Relaxed surfaces of ScSbTe3 (R3m)

Miller indices refer to the conventional cell with roughly a = 4.2 Å, c = 30.4 Å. A slab's termination, or an adsorbate's site, needn't be the most stable one. Unless it was free, the lattice is the bulk crystal's, which may come from another functional.

A (0001) slab (2 Sb, 2 Sc and 6 Te atoms), relaxed in r2SCAN+rVV10 with the first 4 atoms held:
10
Lattice="4.1992 0 0 -2.0996 3.6366 0 0 0 32.257" pbc="T T F"
Sb 0 0 12.925
Te 2.1 1.212 14.603
Te 0 2.424 17.654
Sc 0 0 19.183
Te 0 0 7.511
Sc 2.1 1.212 8.992
Te 0 2.424 10.845
Te 2.1 1.212 21.012
Sb 0 2.424 23.097
Te 0 0 24.781

A (11-20) slab (6 Sb, 6 Sc and 18 Te atoms), relaxed in r2SCAN+rVV10 with the first 10 atoms held:
30
Lattice="7.2732 0 0 2.4244 10.204 0 0 0 25.3979" pbc="T T F"
Sb 4.849 2.116 11.649
Te 2.424 3.794 11.649
Te 7.273 6.845 11.649
Sc 4.849 8.374 11.649
Te 2.424 10.168 11.649
Sb 1.212 2.116 13.749
Te 6.061 3.794 13.749
Te 3.637 6.845 13.749
Sc 8.485 8.374 13.749
Te 6.061 10.168 13.749
Te 7.187 6.966 7.226
Te 2.329 3.593 7.339
Te 2.623 10.02 7.415
Sb 4.587 2.037 7.493
Sc 4.868 8.28 7.823
Sb 1.13 1.925 9.324
Te 6.035 3.641 9.349
Sc 8.512 8.254 9.358
Te 6.206 10.177 9.493
Te 3.638 6.675 9.673
Te 7.274 6.675 15.725
Te 2.57 10.177 15.905
Te 2.399 3.641 16.049
Sc 4.876 8.254 16.04
Sb 4.767 1.925 16.074
Sc 8.505 8.28 17.575
Sb 0.95 2.037 17.905
Te 6.26 10.02 17.983
Te 5.965 3.593 18.059
Te 3.551 6.966 18.172

A (0 1 -1 11) slab (6 Sb, 6 Sc and 18 Te atoms), relaxed in r2SCAN+rVV10 with the first 14 atoms held:
30
Lattice="4.1992 0 0 2.0996 16.7905 0 0 0 28.684" pbc="T T F"
Sb 4.199 7.487 11.798
Te 2.1 15.175 11.87
Sc 2.1 0.276 12.347
Te 2.1 9.47 12.394
Te 4.199 2.329 13.035
Sb 2.1 4.599 14.008
Te 4.199 12.287 14.08
Te 4.199 6.582 14.604
Sc 2.1 14.178 14.557
Te 4.199 16.231 15.245
Sb 4.199 1.711 16.218
Te 2.1 9.399 16.29
Te 2.1 3.694 16.814
Sc 4.199 11.29 16.767
Te 4.199 4.222 7.453
Sc 2.1 6.013 8.277
Te 4.199 7.997 8.666
Te 2.1 1.197 9.662
Sb 2.1 10.55 9.661
Sc 4.199 3.088 10.063
Te 4.199 12.413 10.066
Te 2.1 5.099 10.953
Te 2.1 13.334 17.619
Sb 4.199 15.716 18.44
Te 4.199 6.518 18.837
Sc 2.1 8.33 18.881
Te 4.199 0.861 19.066
Te 4.199 10.416 19.668
Sb 2.1 12.632 20.426
Te 4.199 14.621 21.138

A (01-18) slab (6 Sb, 6 Sc and 18 Te atoms), relaxed in r2SCAN+rVV10 with the first 10 atoms held:
30
Lattice="4.1992 0 0 0 14.0771 0 0 0 29.4931" pbc="T T F"
Te 0 14.029 12.722
Sc 2.1 1.895 12.896
Te 0 4.03 13.254
Sb 2.1 6.425 13.858
Te 0 8.477 14.135
Te 2.1 11.523 15.358
Sc 0 13.466 15.532
Te 2.1 1.525 15.89
Sb 0 3.92 16.494
Te 2.1 5.972 16.771
Te 0 4.885 7.387
Sc 2.1 6.77 7.911
Te 0 8.839 7.921
Sb 2.1 11.637 8.467
Te 0 13.525 8.688
Te 2.1 2.333 10.087
Sc 0 4.261 10.186
Te 2.1 6.363 10.69
Sb 0 8.858 10.943
Te 2.1 10.893 11.276
Te 0 8.905 17.796
Sc 2.1 10.788 18.176
Te 0 12.942 18.637
Sb 2.1 1.511 19.083
Te 0 3.515 19.475
Sc 0 8.253 20.523
Te 2.1 6.407 20.702
Te 2.1 10.348 21.126
Sb 0 12.775 21.497
Te 2.1 0.729 21.926
